Relaxed surfaces of NaAs3Sn4 (R-3m)

Miller indices refer to the conventional cell with roughly a = 4.0 Å, c = 43.1 Å. A slab's termination, or an adsorbate's site, needn't be the most stable one. Unless it was free, the lattice is the bulk crystal's, which may come from another functional.

A (10-11) slab (18 As, 6 Na and 24 Sn atoms), relaxed in r2SCAN with the first 18 atoms held:
48
Lattice="8.2125 0 0 -2.0531 14.3914 0 0 0 25.4522" pbc="T T F"
Na 2.053 0.293 10.954
Na 6.159 0.293 10.954
Sn 0 9.117 11.414
Sn 4.106 9.117 11.414
Sn 0 3.724 11.86
Sn 4.106 3.724 11.86
As 2.053 12.768 12.302
As 6.159 12.768 12.302
As 2.053 7.635 12.726
As 6.159 7.635 12.726
As 2.053 2.502 13.15
As 6.159 2.502 13.15
Sn 0 11.546 13.592
Sn 4.106 11.546 13.592
Sn 0 6.154 14.038
Sn 4.106 6.154 14.038
Na 0 0.586 14.498
Na 4.106 0.586 14.498
Sn -0.475 9.438 7.269
Sn 4.581 9.433 7.261
Na 6.153 13.97 7.968
Sn 2.071 3.601 8.482
Sn 6.138 3.61 8.48
As -0.042 11.821 8.587
As 4.15 11.806 8.593
As -0.031 7.535 9.245
As 4.145 7.544 9.244
As -0.002 2.205 9.539
As 4.103 2.23 9.601
Sn 2.055 6.105 10.207
Sn 6.164 6.072 10.244
Sn 6.164 11.125 10.228
Sn 2.05 11.163 10.175
Sn 6.154 4.145 15.224
Sn 2.052 9.165 15.245
Sn 6.155 9.198 15.208
Sn 2.056 4.107 15.277
As 0.003 13.04 15.851
As 4.109 13.065 15.913
As -0.038 7.726 16.208
As 4.137 7.735 16.208
As 4.149 3.45 16.865
As -0.044 3.464 16.859
Sn 2.035 11.669 16.97
Sn 6.181 11.66 16.972
Na 6.166 1.3 17.484
Sn -0.474 5.837 18.192
Sn 4.582 5.832 18.183

A (10-11) slab (9 As, 3 Na and 12 Sn atoms), relaxed in r2SCAN with the first 10 atoms held:
24
Lattice="4.1063 0 0 -2.0531 14.3914 0 0 0 24.992" pbc="T T F"
Sn 2.053 5.861 10.494
Na 2.053 0.293 10.954
Sn 0 9.117 11.414
Sn 0 3.724 11.86
As 2.053 12.768 12.302
As 2.053 7.635 12.726
As 2.053 2.502 13.15
Sn 0 11.546 13.592
Sn 0 6.154 14.038
Na 0 0.586 14.498
Na 2.053 14.143 7.976
Sn 2.053 9.018 8.179
Sn 2.053 3.617 8.408
As 0 12.111 8.516
As 0 7.412 9.284
As 0 2.264 9.571
Sn 2.053 11.36 10.063
Sn 2.053 9.345 15.134
Sn 2.053 3.996 15.305
As 0 13.057 15.805
As 0 7.797 16.178
As 0 3.515 16.962
Sn 2.053 11.749 16.986
Sn 2.053 6.063 17.406

A (01-18) slab (12 As, 4 Na and 16 Sn atoms), relaxed in r2SCAN:
32
Lattice="4.1063 0 0 0 17.194 0 0 0 23.9843" pbc="T T F"
As 2.053 3.053 7.379
Na 0 5.303 7.416
As 2.053 7.787 7.539
As 0 14.134 7.482
Sn 0 9.553 7.574
Sn 2.053 12.078 7.653
Sn 2.053 16.031 7.74
Sn 0 1.471 7.845
Sn 2.053 7.604 10.228
Sn 0 13.977 10.21
Na 2.053 3.479 10.36
As 2.053 12.008 10.512
As 0 1.124 10.557
As 0 5.873 10.578
Sn 0 10.041 10.57
Sn 2.053 16.603 10.75
Sn 0 5.559 13.234
As 2.053 3.844 13.427
Sn 2.053 12.121 13.414
As 2.053 16.289 13.406
As 0 10.154 13.472
Na 0 1.489 13.624
Sn 2.053 8.186 13.774
Sn 0 14.558 13.756
Sn 2.053 3.497 16.14
Sn 0 6.131 16.244
Sn 0 10.084 16.331
Sn 2.053 12.61 16.41
As 0 14.375 16.445
As 2.053 8.028 16.502
As 0 1.915 16.606
Na 2.053 16.859 16.568

A (10-14) slab (24 As, 8 Na and 32 Sn atoms), relaxed in r2SCAN:
64
Lattice="8.2125 0 0 0 15.1059 0 0 0 28.1949" pbc="T T F"
Sn 4.695 6.922 6.664
Sn 7.844 6.929 6.661
As 0.093 9.517 7.457
As 4.245 9.514 7.455
Sn 6.266 1.338 9.005
As 0.079 5.43 8.958
As 4.277 5.453 8.978
Sn 2.165 1.473 9.062
Sn 2.17 9.173 9.112
Sn 6.274 9.292 9.161
Na 0.11 12.938 9.223
Na 4.219 12.939 9.231
Sn 6.285 4.084 10.122
Sn 2.176 4.253 10.202
As 0.118 0.572 10.59
As 4.203 0.568 10.585
Sn 0.067 7.459 10.705
Sn 4.26 7.484 10.718
As 2.162 11.352 10.681
As 6.275 11.452 10.749
Sn 0.111 10.54 12.294
Sn 4.22 10.548 12.29
Na 2.154 14.077 12.336
As 2.158 6.331 12.411
Na 6.281 14.098 12.36
As 6.285 6.435 12.506
Sn 0.083 2.447 12.559
Sn 4.236 2.431 12.574
As 2.15 1.493 14.032
Sn 0.117 5.313 14.034
Sn 4.208 5.295 14.026
As 6.278 1.458 14.068
Sn 2.16 8.684 14.107
Sn 6.281 8.701 14.114
As 0.126 12.503 14.109
As 4.211 12.538 14.073
As 4.204 7.561 15.634
Sn 2.194 11.549 15.581
Sn 6.252 11.565 15.568
As 0.119 7.665 15.73
Sn 2.166 3.456 15.848
Na 0.121 15.025 15.804
Na 4.207 15.005 15.779
Sn 6.27 3.448 15.852
As 4.215 2.544 17.393
Sn 2.21 6.537 17.435
Sn 6.229 6.512 17.423
As 0.115 2.644 17.461
As 2.157 13.424 17.551
As 6.284 13.428 17.556
Sn 0.1 9.743 17.938
Sn 4.204 9.913 18.019
Na 2.166 1.049 18.913
Na 6.271 1.056 18.911
Sn 4.216 4.704 18.981
Sn 0.109 4.823 19.029
Sn 0.111 12.523 19.078
Sn 4.222 12.658 19.136
As 6.212 8.544 19.163
As 2.198 8.567 19.183
As 2.185 4.481 20.685
As 6.246 4.483 20.687
Sn 2.647 7.069 21.48
Sn 5.797 7.076 21.477

A (0 1 -1 11) slab (24 As, 8 Na and 32 Sn atoms), relaxed in r2SCAN:
64
Lattice="8.2125 0 0 2.0531 19.3836 0 0 0 25.3451" pbc="T T F"
Na 8.212 0.443 7.41
As 2.053 2.459 7.705
As 6.159 2.457 7.707
Sn 4.106 4.165 8.054
Sn 8.213 4.152 8.147
Sn 6.211 6.583 8.522
Sn 2.032 6.585 8.556
As 4.111 8.635 8.726
As 8.219 8.647 8.726
Sn 6.15 10.446 9.281
Sn 2.082 10.454 9.31
As 6.159 14.638 9.574
As 2.051 14.669 9.59
Sn 8.221 13.016 9.75
Sn 4.096 13.023 9.76
Na 4.141 16.823 9.987
Na 8.177 16.823 9.997
Sn 2.069 1.718 10.306
Sn 6.144 1.722 10.309
As 2.052 19.324 10.375
As 6.161 19.31 10.368
Sn 4.101 4.1 11.087
Sn 8.221 4.088 11.139
As 6.161 6.044 11.321
As 2.056 6.049 11.36
Sn 4.119 8.041 11.39
Sn 8.21 8.038 11.393
Sn 2.054 10.509 12.371
Sn 6.157 10.541 12.352
As 8.221 12.246 12.369
As 4.097 12.25 12.379
Na 2.048 14.61 12.677
Na 6.164 14.589 12.668
As 4.115 16.948 12.966
As 8.204 16.952 12.976
Sn 2.055 18.658 12.993
Sn 6.158 18.69 12.974
Sn 2.04 1.774 13.955
Sn 6.162 1.777 13.952
As 4.103 3.766 13.985
As 8.21 3.771 14.024
Sn 6.151 5.727 14.206
Sn 2.059 5.715 14.258
Sn 4.09 8.097 15.039
Sn 8.228 8.093 15.036
As 2.052 9.888 14.977
As 6.16 9.875 14.97
Na 8.248 12.376 15.348
Na 4.072 12.375 15.358
Sn 4.117 16.176 15.585
Sn 8.204 16.183 15.595
As 6.162 14.529 15.755
As 2.053 14.561 15.771
Sn 6.13 18.744 16.035
Sn 2.063 18.752 16.065
As 2.048 1.18 16.619
As 6.153 1.168 16.619
Sn 4.128 3.23 16.789
Sn 8.161 3.231 16.823
Sn 6.159 5.663 17.199
Sn 2.054 5.65 17.291
As 4.106 7.356 17.641
As 8.213 7.358 17.638
Na 6.16 9.372 17.935

A (01-15) slab (12 As, 4 Na and 16 Sn atoms), relaxed in r2SCAN with the first 12 atoms held:
32
Lattice="4.1063 0 0 2.0531 15.5188 0 0 0 27.7268" pbc="T T F"
Sn 4.106 13.891 11.677
Sn 2.053 11.367 11.917
As 4.106 9.69 12.506
Na 2.053 7.37 12.83
As 4.106 5.05 13.154
Sn 2.053 3.373 13.744
Sn 4.106 0.849 13.983
As 4.106 14.45 14.474
Sn 2.053 12.533 14.964
Sn 4.106 10.009 15.203
As 2.053 8.332 15.793
Na 4.106 6.012 16.117
As 2.053 1.8 7.847
Sn 4.106 3.72 7.783
Sn 2.053 15.396 8.363
Sn 4.106 12.808 8.883
As 2.053 11.107 9.207
Na 4.106 8.673 9.542
As 2.053 6.392 9.657
Sn 2.053 2.237 10.536
Sn 4.106 4.949 10.504
As 4.106 0.251 11.165
As 2.053 3.701 16.408
Sn 4.106 2.042 16.972
Sn 4.106 14.91 17.403
As 2.053 12.983 17.648
Sn 4.106 11.055 18.086
Sn 2.053 8.458 18.506
As 4.106 6.921 19.069
Na 2.053 4.667 19.417
As 4.106 2.289 19.635
Sn 2.053 0.592 20.155

A (0001) slab (12 As, 4 Na and 16 Sn atoms), relaxed in r2SCAN with the first 12 atoms held:
32
Lattice="8.2125 0 0 -4.1063 7.1123 0 0 0 29.1624" pbc="T T F"
Sn 0 0 12.82
Sn 4.106 0 12.82
Sn -2.053 3.556 12.82
Sn 2.053 3.556 12.82
As 2.053 1.185 14.145
As 6.159 1.185 14.145
As 0 4.742 14.145
As 4.106 4.742 14.145
Na 0 2.371 16.166
Na 4.106 2.371 16.166
Na -2.053 5.927 16.166
Na 2.053 5.927 16.166
Sn 2.049 4.046 7.315
Sn 0.402 6.88 7.325
Sn 3.68 6.87 7.315
As 2.044 1.191 8.938
As 6.157 1.173 9.062
As 0.01 4.749 9.062
As 4.082 4.756 9.073
Sn 0.103 2.311 10.484
Sn 3.993 2.309 10.473
Sn -2.056 6.056 10.473
Sn 2.039 5.935 10.552
As 2.118 3.589 18.091
As 6.09 3.596 18.092
As 4.11 7.04 18.091
As 4.106 0 18.752
Sn 1.827 1.316 19.51
Sn 6.386 1.318 19.502
Sn -0.002 4.479 19.502
Sn 4.102 4.744 19.652
Sn -0.004 2.373 21.679
